Relaxed structures from a DFT study of these cases:
- a Si vacancy with added 2 H near the interface of HfO2/SiO2 on Si0.75Ge0.25(001) strained to Si
- a Si vacancy near the interface of HfO2/SiO2 on Si0.75Ge0.25(001) strained to Si

They can include metastable forms and reference structures, such as a clean host or a free molecule. Learned potentials proposed many of the starting structures, and made any amorphous part.

A periodic cell (Ge22H6Hf33O130Si99), relaxed in r2SCAN:
290
Lattice="10.8885 0 0 0 10.8885 0 1.0626 -0.3853 38.1647" pbc="T T T"
O 2.833 2.733 0.085
O 8.303 8.103 0.136
Si 4.041 3.828 0.232
Si 9.469 9.238 0.21
Si 1.583 1.718 0.327
Si 1.99 7.022 0.294
Si 4.061 9.355 0.281
Si 7.196 6.949 0.406
Si 7.496 1.768 0.485
Si 9.133 3.537 0.487
Ge 2.812 0.02 1.539
Si 0.234 8.097 1.502
Si 8.502 0.016 1.639
Si 5.668 2.728 1.609
Si 3.057 5.471 1.643
Ge 5.577 8.146 1.634
Ge 8.289 5.351 1.736
Ge 0.055 2.718 1.767
Si 4.286 1.326 2.936
Ge 1.545 4.173 2.999
Si 9.797 6.747 2.962
Si 1.509 9.482 2.969
Ge 7.01 9.576 2.973
Si 6.9 4.048 3.133
Si 4.323 6.77 3.112
Si 9.752 1.258 3.176
Ge 2.931 2.697 4.346
Ge 8.39 8.116 4.347
Si 5.594 -0.015 4.383
Si 8.326 2.671 4.429
Si 0.185 5.463 4.441
Si 2.896 8.159 4.374
Si 5.635 5.43 4.511
Si 0.246 10.803 4.465
Si 1.594 1.323 5.781
Si 6.949 1.326 5.75
Si 4.241 4.068 5.785
Si 9.711 4.053 5.783
Si 1.55 6.813 5.76
Si 7.029 6.78 5.82
Si 4.273 9.482 5.789
Si 9.727 9.477 5.768
Ge 8.324 -0.051 7.12
Si 0.217 2.686 7.125
Ge 5.593 2.684 7.147
Si 2.957 0.001 7.163
Ge 2.887 5.437 7.174
Si 8.387 5.433 7.184
Si 5.635 8.097 7.191
Ge 11.053 8.109 7.174
Si 9.749 1.314 8.457
Si 1.507 4.072 8.545
Ge 1.569 9.519 8.538
Si 6.983 9.467 8.544
Si 4.269 1.342 8.584
Ge 6.97 4.082 8.558
Si 4.3 6.71 8.611
Si 9.704 6.766 8.606
Si 10.992 -0.061 9.877
Si 5.673 -0.025 9.892
Si 2.892 2.743 9.905
Ge 8.422 2.667 9.866
Si 11.078 5.423 9.963
Ge 2.963 8.139 9.971
Si 8.318 8.126 9.953
Si 5.575 5.295 10.083
Si 1.46 1.359 11.09
Si 7.095 1.266 11.24
Si 9.668 4.093 11.286
Si 1.554 6.784 11.337
Si 6.928 6.778 11.307
Si 9.672 9.498 11.346
Si 4.346 9.564 11.293
Si 4.169 3.932 11.514
H 6.278 2.263 11.963
Ge 2.89 0.128 12.461
Ge 11.04 2.669 12.546
Ge 8.294 5.45 12.714
Si 11.07 8.152 12.705
Si 8.354 -0.012 12.781
Si 2.954 5.536 12.769
Ge 5.679 8.208 12.751
H 6.102 3.247 13.745
Si 4.203 1.599 13.779
Ge 1.479 4.126 13.913
Si 1.594 9.623 13.852
Si 9.741 1.363 14.076
Si 9.67 6.861 14.104
Si 4.228 6.975 14.207
Ge 7.005 9.612 14.325
Si 7.04 4.225 14.365
Si 2.607 2.546 15.189
Si 5.015 10.678 15.182
Si 0.524 0.209 15.298
Si 10.886 5.269 15.283
Si 3.265 8.905 15.31
Si 8.747 3.007 15.417
Si 5.823 5.88 15.535
O 1.579 1.385 15.721
Si 8.22 7.937 15.652
O 9.881 4.103 15.915
O 6.98 6.938 15.992
H 0.821 5.911 16.33
H 5.242 0.285 16.574
O 3.079 3.301 16.555
O 8.231 2.174 16.727
O 11.185 10.283 16.711
O 2.525 8.772 16.803
O 5.074 5.498 16.93
O 8.939 8.137 17.121
Si 1.293 9.409 17.673
O 6.492 3.603 17.994
Si 2.599 3.383 18.1
Si 7.86 2.751 18.194
O 1.077 3.992 18.223
O 10.043 5.935 18.157
Si 5.312 4.674 18.288
O 11.266 8.255 18.349
Si 9.819 7.53 18.352
O 2.68 1.907 18.728
O 9.222 3.505 18.698
O 3.833 4.205 18.793
Si 10.516 4.514 18.809
O 1.945 10.285 18.865
O 7.402 1.575 19.18
O 5.951 5.571 19.475
Si 2.067 0.783 19.694
O 9.039 7.77 19.785
O 0.573 1.318 20.065
O 6.667 10.102 20.152
Si 7.528 0.578 20.432
O 10.752 4.765 20.381
O 9.13 0.295 20.581
O 2.936 0.599 21.041
Si 6.391 5.196 20.987
Si 10.389 1.06 21.219
O 7.838 4.547 21.259
Si 9.209 8.01 21.383
Hf 6.002 8.82 21.477
O 5.29 4.161 21.615
O 6.384 6.675 21.678
O 7.092 1.22 21.839
O 3.26 5.769 21.826
O 10.374 8.975 21.75
Hf 9.735 4.487 21.985
O 4.152 8.244 22.048
O 10.029 2.439 22.071
O 9.332 6.599 22.238
O 7.863 8.586 22.207
O 2.853 3.154 22.338
O 1.553 7.708 22.315
Si 3.891 4.376 22.361
O 11.035 0.297 22.499
Si 3.017 7.196 22.533
O 5.394 10.29 22.746
Hf 3.154 1.045 22.954
O 11.301 4.828 23.311
Hf 0.696 9.247 23.289
Hf 7.589 6.647 23.491
O 2.587 9.968 23.452
Hf 6.581 0.855 23.718
O 4.906 1.968 23.759
O 1.592 1.819 23.899
O 3.841 4.614 24.017
O 6.476 5.02 23.982
Hf 10.435 1.548 24.122
O 8.866 4.875 24.11
O 8.411 1.989 24.182
O 3.349 7.218 24.209
O 5.886 7.625 24.205
Hf 1.85 3.834 24.339
Hf 4.44 9.2 24.291
O 11.466 7.835 24.822
Hf 10.433 6.04 24.898
O 10.637 10.607 24.895
O 8.733 7.459 24.951
Hf 5.046 5.933 25.146
O 6.223 10.147 25.062
O 3.721 0.34 25.226
Hf 7.509 3.616 25.173
O 11.001 3.081 25.421
O 1.382 5.485 25.634
O 6.583 1.674 25.722
Hf 4.546 2.203 25.895
O 2.719 3.013 26.063
O 5.593 4.017 26.089
Hf 2.159 7.32 26.172
O 3.719 8.775 26.195
O 6.703 6.271 26.487
O 3.763 6.026 26.669
O 8.605 9.767 26.689
O 9.789 5.993 26.771
Hf 6.819 -0.251 26.928
Hf 8.299 7.584 26.947
Hf 10.524 10.42 26.948
O 1.457 0.774 27.009
O 1.28 9.117 27.032
O 7.999 3.755 27.069
Hf 3.022 10.473 27.07
O 9.926 1.452 27.193
Hf 0.937 2.713 27.316
O 4.695 0.882 27.52
O 6.498 8.807 27.722
Hf 6.509 4.908 28.05
O 1.945 6.9 28.233
O 9.971 7.937 28.188
O 7.27 1.124 28.359
O 10.39 3.909 28.364
Hf 8.877 2.491 28.539
O 2.24 3.783 28.479
O 4.904 3.652 28.602
Hf 3.374 5.465 28.649
O 8.02 6.164 28.71
Hf 9.952 5.848 28.913
O 5.221 6.375 29.008
O 2.768 9.715 29.032
O 10.619 10.328 29.032
Hf 0.83 8.504 29.14
Hf 5.598 1.872 29.364
O 0.921 1.859 29.506
Hf 5.763 8.313 29.549
O 7.295 3.46 29.564
O 5.411 10.47 29.82
O 3.729 1.496 30.056
O 11.067 6.925 30.277
O 9.276 1.873 30.434
Hf 2.355 2.957 30.357
O 2.908 5.099 30.538
O 7.377 8.179 30.528
Hf 10.896 0.48 30.743
Hf 3.611 10.351 30.681
O 9.53 4.656 30.896
O 4.4 8.455 31.05
O 0.908 9.349 31.049
O 5.845 2.494 31.398
Hf 7.924 3.23 31.554
O 1.943 0.842 31.757
O 1.048 3.677 31.806
Si 10.569 4.489 32.113
Si 7.702 8.386 32.096
O 3.493 3.364 32.23
O 7.065 4.915 32.227
Hf 11.154 7.855 32.301
O 9.873 0.077 32.431
O 2.383 7.198 32.418
O 9.163 7.827 32.367
O 7.452 9.937 32.457
Hf 2.504 5.169 32.611
Si 4.824 2.586 32.672
O 7.797 1.689 32.785
O 11.224 5.798 32.783
O 6.491 7.576 32.916
O 3.205 9.82 32.859
O 4.255 1.1 33.039
Si 8.399 0.228 33.071
Si 2.741 0.459 33.145
O 4.714 5.926 33.092
Hf 4.044 7.934 33.12
O 9.747 3.566 33.209
Si 6.363 5.921 33.242
O 5.43 3.302 34.008
O 11.186 8.7 34.097
O 1.912 0.759 34.461
O 2.429 5.16 34.573
O 8.251 0.035 34.693
O 7.17 5.815 34.657
Si 9.965 3.408 34.871
O 3.405 7.574 34.977
O 11.494 2.861 35.209
O 8.775 2.476 35.41
O 9.624 4.885 35.416
O 9.246 7.44 35.4
O 3.475 2.516 35.484
Si 5.102 2.77 35.532
Si 10.746 8.106 35.523
Si 1.941 1.938 35.583
Si 8.475 6.031 35.613
Si 2.427 6.409 35.597
Si 7.793 1.208 35.705
O 6.18 1.535 35.659
O 11.809 6.941 35.879
O 5.435 3.754 36.792
O 10.804 9.174 36.779
O 1.841 1.242 37.043
O 2.832 5.823 37.063
O 7.858 5.947 37.114
O 8.114 0.733 37.206
H 5.778 9.542 37.24
H 10.696 3.592 37.336
O 4.01 7.87 37.972

A periodic cell (Ge22H6Hf33O130Si99, charge +3, net moment 1 μB), relaxed in r2SCAN:
290
Lattice="10.8885 0 0 0 10.8885 0 1.0626 -0.3853 38.1647" pbc="T T T"
O 2.842 2.772 0.141
Si 4.048 3.871 0.179
Si 2.004 7.051 0.237
O 8.321 8.137 0.193
Si 9.479 9.277 0.157
Si 4.084 9.396 0.227
Si 1.587 1.758 0.288
Si 7.508 1.804 0.423
Si 9.155 3.576 0.426
Si 7.215 6.973 0.362
Ge 2.837 0.054 1.538
Si 0.259 8.143 1.479
Si 8.517 0.064 1.618
Si 5.691 2.781 1.583
Si 3.069 5.512 1.627
Ge 5.592 8.189 1.63
Ge 8.319 5.369 1.733
Ge 0.053 2.763 1.77
Si 4.308 1.383 2.895
Si 9.82 6.793 2.914
Si 1.522 9.52 2.95
Ge 7.028 9.623 2.934
Ge 1.562 4.214 2.96
Si 6.915 4.082 3.118
Si 4.333 6.808 3.091
Si 9.758 1.294 3.165
Ge 8.414 8.16 4.34
Si 5.617 0.049 4.369
Ge 2.938 2.735 4.353
Si 8.339 2.711 4.427
Si 0.192 5.5 4.43
Si 2.909 8.2 4.362
Si 5.649 5.467 4.496
Si 0.26 10.84 4.454
Si 1.564 6.847 5.738
Si 4.282 9.553 5.742
Si 1.587 1.363 5.778
Si 6.983 1.359 5.751
Si 4.262 4.104 5.77
Si 9.724 4.092 5.764
Si 7.044 6.82 5.79
Si 9.751 9.515 5.76
Ge 8.365 -0.012 7.147
Si 0.205 2.724 7.137
Ge 5.61 2.713 7.147
Si 5.659 8.188 7.125
Si 2.959 0.036 7.153
Ge 2.898 5.469 7.168
Si 8.408 5.475 7.162
Ge 11.069 8.14 7.181
Si 9.754 1.365 8.517
Si 1.514 4.096 8.533
Ge 7.003 4.119 8.521
Si 4.311 6.837 8.511
Si 7.011 9.491 8.532
Ge 1.568 9.568 8.538
Si 4.288 1.355 8.567
Si 9.719 6.791 8.601
Si 5.68 -0.03 9.885
Si 11.046 -0.001 9.941
Ge 8.366 2.695 9.937
Si 2.923 2.769 9.882
Si 5.645 5.492 9.926
Si 11.079 5.43 9.966
Ge 2.953 8.165 9.965
Si 8.36 8.172 9.961
Si 1.566 1.389 11.168
Si 4.185 4.231 11.208
Si 7.015 1.267 11.294
Si 9.682 4.098 11.304
Si 1.541 6.805 11.327
Si 6.986 6.819 11.309
Si 4.38 9.533 11.286
Si 9.687 9.543 11.369
H 6.054 2.147 12.027
Ge 2.997 0.108 12.564
Ge 11.05 2.648 12.594
Si 2.974 5.539 12.723
Si 11.075 8.165 12.722
Si 8.316 -0.01 12.819
Ge 8.296 5.434 12.758
Ge 5.683 8.183 12.792
H 6.074 3.215 13.717
Ge 1.545 4.098 13.885
Si 1.652 9.575 13.892
Si 9.749 1.322 14.096
Si 9.719 6.822 14.114
Si 4.255 1.216 14.243
Si 4.236 6.897 14.204
Si 7.025 4.163 14.367
Ge 7.027 9.534 14.366
Si 0.545 0.168 15.336
Si 2.62 2.564 15.288
Si 10.946 5.227 15.314
Si 8.753 2.962 15.448
Si 3.225 8.72 15.418
Si 5.04 10.338 15.536
Si 5.827 5.81 15.573
O 1.564 1.39 15.698
Si 8.26 7.865 15.695
O 9.903 4.066 15.857
O 7.007 6.867 15.947
H 0.862 5.86 16.374
O 3.019 3.365 16.613
O 8.22 2.152 16.741
O 11.211 10.227 16.716
H 5.345 -0.147 16.935
O 5.053 5.485 16.948
O 2.433 8.586 16.853
O 8.931 8.112 17.148
Si 1.27 9.349 17.743
O 6.473 3.594 17.951
O 10.028 5.917 18.134
Si 7.833 2.739 18.225
Si 2.57 3.394 18.189
O 1.05 3.992 18.267
Si 5.307 4.661 18.329
Si 9.778 7.496 18.421
O 11.207 8.255 18.433
O 2.667 1.889 18.724
O 9.203 3.499 18.68
O 3.827 4.205 18.834
O 1.996 10.269 18.833
Si 10.484 4.516 18.86
O 7.35 1.563 19.181
O 5.974 5.562 19.475
Si 2.075 0.757 19.714
O 8.966 7.719 19.81
O 0.568 1.261 20.046
O 6.649 10.077 20.139
Si 7.509 0.549 20.434
O 10.711 4.798 20.407
O 9.117 0.29 20.525
O 2.948 0.571 21.039
Si 6.393 5.191 21.008
Si 10.37 1.036 21.206
O 7.831 4.519 21.243
Si 9.181 7.997 21.412
Hf 5.985 8.817 21.5
O 5.279 4.156 21.602
O 6.392 6.673 21.679
O 10.373 8.953 21.699
O 7.094 1.188 21.841
O 3.245 5.75 21.815
O 10.022 2.426 22.035
Hf 9.703 4.465 22.03
O 4.136 8.223 22.013
O 7.853 8.596 22.233
O 2.853 3.13 22.322
O 9.307 6.589 22.257
O 1.539 7.692 22.295
Si 3.88 4.361 22.357
O 10.995 0.272 22.489
Si 3.004 7.181 22.519
O 5.358 10.294 22.748
Hf 3.156 1.03 22.971
O 11.289 4.817 23.308
Hf 0.681 9.225 23.271
O 2.565 9.951 23.441
Hf 7.572 6.655 23.52
Hf 6.571 0.842 23.727
O 4.903 1.967 23.761
O 1.576 1.803 23.88
O 3.827 4.6 24.01
O 6.463 5.016 23.972
Hf 10.422 1.529 24.118
O 8.854 4.864 24.108
O 8.4 1.988 24.167
O 3.336 7.209 24.194
O 5.864 7.627 24.195
Hf 1.837 3.82 24.334
Hf 4.416 9.195 24.296
O 11.457 7.82 24.807
Hf 10.425 6.029 24.901
O 10.624 10.592 24.887
O 8.732 7.458 24.959
Hf 5.027 5.923 25.137
O 6.205 10.138 25.061
O 3.701 0.334 25.206
Hf 7.492 3.607 25.17
O 10.989 3.069 25.41
O 1.372 5.472 25.63
O 6.577 1.664 25.722
Hf 4.536 2.202 25.893
O 2.705 3.001 26.054
O 5.577 4.01 26.081
Hf 2.143 7.311 26.162
O 3.702 8.767 26.191
O 6.693 6.261 26.471
O 3.75 6.021 26.663
O 8.589 9.761 26.685
O 9.778 5.979 26.771
Hf 6.803 -0.264 26.927
Hf 8.284 7.58 26.949
Hf 10.506 10.413 26.938
O 1.438 0.769 27.004
O 1.261 9.109 27.02
O 7.984 3.746 27.064
Hf 3.002 10.469 27.056
O 9.909 1.446 27.181
Hf 0.919 2.707 27.303
O 4.675 0.874 27.511
O 6.49 8.787 27.714
Hf 6.493 4.904 28.04
O 1.922 6.887 28.224
O 9.957 7.928 28.184
O 7.254 1.112 28.358
O 10.375 3.896 28.364
Hf 8.859 2.481 28.525
O 2.225 3.773 28.474
O 4.887 3.639 28.591
Hf 3.357 5.458 28.634
O 8.005 6.154 28.706
Hf 9.937 5.839 28.899
O 5.204 6.364 29.003
O 2.75 9.701 29.012
O 10.603 10.32 29.026
Hf 0.818 8.499 29.121
Hf 5.581 1.863 29.345
O 0.908 1.849 29.508
Hf 5.756 8.299 29.537
O 7.276 3.451 29.556
O 5.387 10.444 29.8
O 3.719 1.482 30.063
Hf 2.344 2.946 30.344
O 11.049 6.925 30.278
O 9.254 1.864 30.433
O 2.891 5.099 30.533
O 7.372 8.179 30.523
Hf 10.88 0.474 30.729
Hf 3.588 10.334 30.657
O 9.513 4.645 30.897
O 4.386 8.439 31.045
O 0.913 9.347 31.036
O 5.842 2.472 31.392
Hf 7.91 3.218 31.531
O 1.933 0.84 31.762
O 1.042 3.674 31.802
Si 10.562 4.486 32.101
Si 7.692 8.393 32.088
O 3.486 3.364 32.224
O 7.062 4.906 32.23
Hf 11.141 7.845 32.257
O 9.867 0.07 32.432
O 2.371 7.197 32.417
O 9.151 7.838 32.386
O 7.433 9.942 32.457
Hf 2.493 5.168 32.581
Si 4.816 2.581 32.651
O 7.796 1.701 32.815
O 11.211 5.795 32.78
O 6.481 7.576 32.91
O 3.211 9.822 32.86
Si 8.391 0.228 33.055
Si 2.74 0.456 33.136
O 4.246 1.115 33.081
O 4.705 5.922 33.093
Hf 4.042 7.935 33.084
O 9.751 3.563 33.214
Si 6.353 5.923 33.222
O 5.426 3.311 33.99
O 11.209 8.69 34.079
O 1.916 0.761 34.466
O 2.406 5.156 34.568
O 8.25 0.031 34.692
O 7.166 5.823 34.652
Si 9.964 3.413 34.852
O 3.409 7.585 34.978
O 11.489 2.873 35.231
O 8.791 2.483 35.446
O 9.624 4.885 35.431
O 9.255 7.448 35.422
O 3.476 2.53 35.522
Si 5.1 2.781 35.492
Si 10.762 8.106 35.487
Si 1.94 1.955 35.553
Si 8.479 6.037 35.574
Si 2.428 6.42 35.556
Si 7.791 1.218 35.669
O 6.181 1.559 35.679
O 11.822 6.964 35.927
O 5.431 3.781 36.766
O 10.796 9.2 36.751
O 1.835 1.272 37.044
O 2.851 5.832 37.045
O 7.868 5.965 37.103
O 8.098 0.733 37.195
H 5.799 9.587 37.194
H 10.774 3.682 37.321
O 4.033 7.905 37.972

A periodic cell (Ge22H6Hf33O130Si99, charge +1, net moment 1 μB), relaxed in r2SCAN:
290
Lattice="10.8885 0 0 0 10.8885 0 1.0626 -0.3853 38.1647" pbc="T T T"
O 2.841 2.77 0.095
O 8.313 8.137 0.144
Si 4.048 3.866 0.205
Si 9.478 9.273 0.183
Si 1.592 1.751 0.312
Si 2.002 7.056 0.271
Si 4.077 9.391 0.259
Si 7.207 6.979 0.386
Si 7.506 1.802 0.462
Si 9.149 3.573 0.466
Ge 2.831 0.056 1.529
Si 0.249 8.139 1.482
Si 8.517 0.055 1.621
Si 5.681 2.775 1.587
Si 3.071 5.508 1.627
Ge 5.591 8.183 1.622
Ge 8.306 5.384 1.724
Ge 0.065 2.755 1.76
Si 4.3 1.378 2.912
Si 9.813 6.79 2.935
Si 1.52 9.52 2.949
Ge 7.023 9.618 2.949
Ge 1.559 4.213 2.977
Si 6.913 4.085 3.115
Si 4.335 6.806 3.094
Si 9.764 1.292 3.162
Ge 2.935 2.735 4.343
Ge 8.409 8.161 4.331
Si 5.616 0.047 4.36
Si 8.342 2.712 4.415
Si 0.198 5.506 4.423
Si 2.91 8.199 4.355
Si 5.649 5.466 4.495
Si 0.259 10.838 4.452
Si 6.982 1.362 5.744
Si 1.563 6.853 5.738
Si 4.281 9.554 5.74
Si 1.588 1.364 5.777
Si 4.258 4.103 5.769
Si 9.728 4.096 5.757
Si 7.045 6.823 5.789
Si 9.747 9.514 5.759
Si 2.959 0.037 7.148
Ge 8.365 -0.005 7.136
Si 0.205 2.727 7.13
Ge 5.611 2.716 7.137
Si 5.658 8.189 7.119
Ge 2.9 5.475 7.159
Si 8.412 5.478 7.155
Ge 11.071 8.144 7.174
Si 9.754 1.369 8.511
Si 1.517 4.102 8.525
Ge 7.003 4.124 8.513
Si 4.306 6.845 8.506
Si 7.012 9.497 8.523
Ge 1.567 9.57 8.539
Si 4.288 1.359 8.56
Si 9.722 6.795 8.598
Si 5.679 -0.028 9.875
Si 11.047 0.007 9.932
Ge 8.368 2.702 9.926
Si 2.927 2.776 9.875
Si 5.644 5.498 9.915
Si 11.084 5.433 9.961
Ge 2.96 8.172 9.965
Si 8.359 8.178 9.95
Si 1.569 1.394 11.163
Si 4.199 4.233 11.198
Si 7.008 1.28 11.281
Si 9.687 4.1 11.299
Si 1.549 6.805 11.327
Si 6.983 6.828 11.301
Si 4.378 9.553 11.29
Si 9.684 9.553 11.361
H 6.037 2.172 11.993
Ge 3.01 0.126 12.546
Ge 11.055 2.655 12.569
Ge 8.307 5.449 12.722
Si 2.982 5.526 12.724
Si 11.082 8.181 12.717
Si 8.305 0.002 12.815
Ge 5.683 8.189 12.769
H 6.085 3.22 13.694
Ge 1.565 4.074 13.892
Si 1.654 9.603 13.884
Si 9.751 1.329 14.083
Si 9.722 6.831 14.103
Si 4.288 1.262 14.207
Si 4.237 6.901 14.197
Si 7.033 4.178 14.334
Ge 7.02 9.539 14.365
Si 0.539 0.18 15.318
Si 2.634 2.521 15.273
Si 10.949 5.225 15.271
Si 8.755 2.98 15.407
Si 3.229 8.73 15.385
Si 5.837 5.816 15.538
Si 5.028 10.352 15.497
O 1.532 1.407 15.747
Si 8.256 7.87 15.663
O 9.898 4.082 15.859
O 7.011 6.867 15.961
H 0.846 5.863 16.347
O 3.044 3.336 16.606
O 8.222 2.175 16.72
O 11.194 10.233 16.709
O 2.437 8.599 16.839
H 5.308 -0.155 16.909
O 5.076 5.471 16.93
O 8.928 8.111 17.136
Si 1.269 9.356 17.707
O 6.473 3.577 17.997
Si 7.849 2.736 18.2
Si 2.583 3.392 18.162
O 10.034 5.924 18.154
O 1.061 3.99 18.263
Si 5.309 4.663 18.308
Si 9.783 7.509 18.393
O 11.211 8.266 18.429
O 9.21 3.498 18.689
O 2.677 1.904 18.751
O 3.828 4.216 18.826
Si 10.495 4.513 18.838
O 1.985 10.272 18.825
O 7.401 1.542 19.163
O 5.965 5.566 19.473
Si 2.069 0.754 19.698
O 8.98 7.732 19.805
O 0.562 1.26 20.048
O 6.653 10.081 20.146
Si 7.516 0.554 20.429
O 10.722 4.777 20.401
O 9.117 0.271 20.574
O 2.93 0.564 21.041
Si 6.389 5.188 20.994
Si 10.379 1.032 21.214
O 7.829 4.525 21.256
Si 9.186 7.994 21.401
Hf 5.991 8.808 21.486
O 5.28 4.153 21.605
O 6.385 6.666 21.682
O 10.368 8.953 21.729
O 7.079 1.206 21.829
O 3.247 5.752 21.823
Hf 9.712 4.465 22.011
O 4.141 8.226 22.036
O 10.028 2.421 22.051
O 7.852 8.584 22.227
O 2.85 3.133 22.328
O 9.313 6.586 22.254
O 1.543 7.692 22.307
Si 3.882 4.36 22.357
O 11.019 0.275 22.497
Si 3.007 7.18 22.529
O 5.374 10.283 22.745
Hf 3.15 1.027 22.959
O 11.29 4.814 23.312
Hf 0.685 9.227 23.282
Hf 7.576 6.643 23.509
O 2.573 9.95 23.45
Hf 6.573 0.844 23.714
O 4.9 1.959 23.755
O 1.583 1.804 23.891
O 3.831 4.597 24.013
O 6.465 5.009 23.978
Hf 10.427 1.531 24.12
O 8.856 4.863 24.114
O 8.403 1.982 24.169
O 3.339 7.204 24.204
O 5.871 7.617 24.205
Hf 1.84 3.82 24.337
Hf 4.427 9.19 24.293
O 11.458 7.821 24.818
Hf 10.426 6.028 24.901
O 10.627 10.593 24.893
O 8.729 7.453 24.957
Hf 5.032 5.919 25.143
O 6.212 10.139 25.058
O 3.709 0.33 25.215
Hf 7.497 3.604 25.173
O 10.993 3.067 25.417
O 1.374 5.472 25.633
O 6.577 1.664 25.716
Hf 4.537 2.195 25.889
O 2.71 3.002 26.06
O 5.581 4.006 26.087
Hf 2.149 7.31 26.169
O 3.708 8.765 26.193
O 6.695 6.261 26.48
O 3.753 6.017 26.668
O 8.594 9.761 26.687
O 9.783 5.984 26.773
Hf 6.808 -0.259 26.924
Hf 8.289 7.579 26.95
Hf 10.512 10.412 26.947
O 1.446 0.767 27.006
O 1.27 9.109 27.027
O 7.989 3.747 27.066
Hf 3.01 10.466 27.063
O 9.916 1.445 27.189
Hf 0.928 2.706 27.314
O 4.683 0.875 27.513
O 6.489 8.797 27.716
Hf 6.5 4.904 28.048
O 1.934 6.892 28.23
O 9.963 7.933 28.184
O 7.26 1.118 28.355
O 10.381 3.901 28.363
Hf 8.867 2.484 28.533
O 2.232 3.777 28.477
O 4.895 3.648 28.602
Hf 3.367 5.46 28.647
O 8.012 6.159 28.709
Hf 9.945 5.842 28.909
O 5.214 6.37 29.006
O 2.759 9.707 29.022
O 10.61 10.323 29.031
Hf 0.824 8.5 29.133
Hf 5.589 1.867 29.357
O 0.914 1.853 29.505
Hf 5.758 8.309 29.545
O 7.287 3.456 29.56
O 5.399 10.461 29.811
O 3.722 1.49 30.056
O 11.059 6.925 30.276
O 9.266 1.869 30.432
Hf 2.348 2.952 30.354
O 2.898 5.098 30.537
O 7.374 8.185 30.524
Hf 10.889 0.477 30.738
Hf 3.598 10.345 30.671
O 9.523 4.653 30.894
O 4.392 8.45 31.045
O 0.911 9.349 31.043
O 5.842 2.487 31.393
Hf 7.917 3.227 31.545
O 1.937 0.843 31.758
O 1.044 3.675 31.805
Si 10.565 4.49 32.107
Si 7.698 8.391 32.092
O 3.49 3.364 32.227
O 7.063 4.914 32.225
Hf 11.15 7.852 32.285
O 9.87 0.077 32.432
O 2.379 7.198 32.415
O 9.158 7.832 32.369
O 7.445 9.94 32.46
Hf 2.5 5.17 32.603
Si 4.821 2.585 32.663
O 7.795 1.695 32.793
O 11.22 5.798 32.78
O 6.486 7.577 32.909
O 3.205 9.823 32.857
Si 8.395 0.231 33.068
Si 2.74 0.46 33.142
O 4.252 1.106 33.051
O 4.71 5.927 33.093
Hf 4.043 7.936 33.105
O 9.745 3.57 33.209
Si 6.359 5.924 33.234
O 5.431 3.308 33.997
O 11.196 8.703 34.085
O 1.915 0.765 34.462
O 2.421 5.168 34.573
O 8.25 0.042 34.695
O 7.172 5.823 34.652
Si 9.965 3.418 34.863
O 3.405 7.587 34.973
O 11.493 2.872 35.213
O 8.78 2.489 35.42
O 9.626 4.894 35.418
O 9.251 7.453 35.4
O 3.476 2.53 35.49
Si 5.103 2.784 35.515
Si 10.752 8.118 35.507
Si 1.943 1.952 35.571
Si 8.478 6.043 35.597
Si 2.427 6.424 35.582
Si 7.793 1.221 35.694
O 6.181 1.553 35.668
O 11.812 6.959 35.894
O 5.436 3.782 36.772
O 10.805 9.2 36.759
O 1.845 1.265 37.043
O 2.843 5.845 37.057
O 7.865 5.969 37.107
O 8.113 0.748 37.204
H 5.795 9.58 37.221
H 10.73 3.642 37.328
O 4.025 7.906 37.965
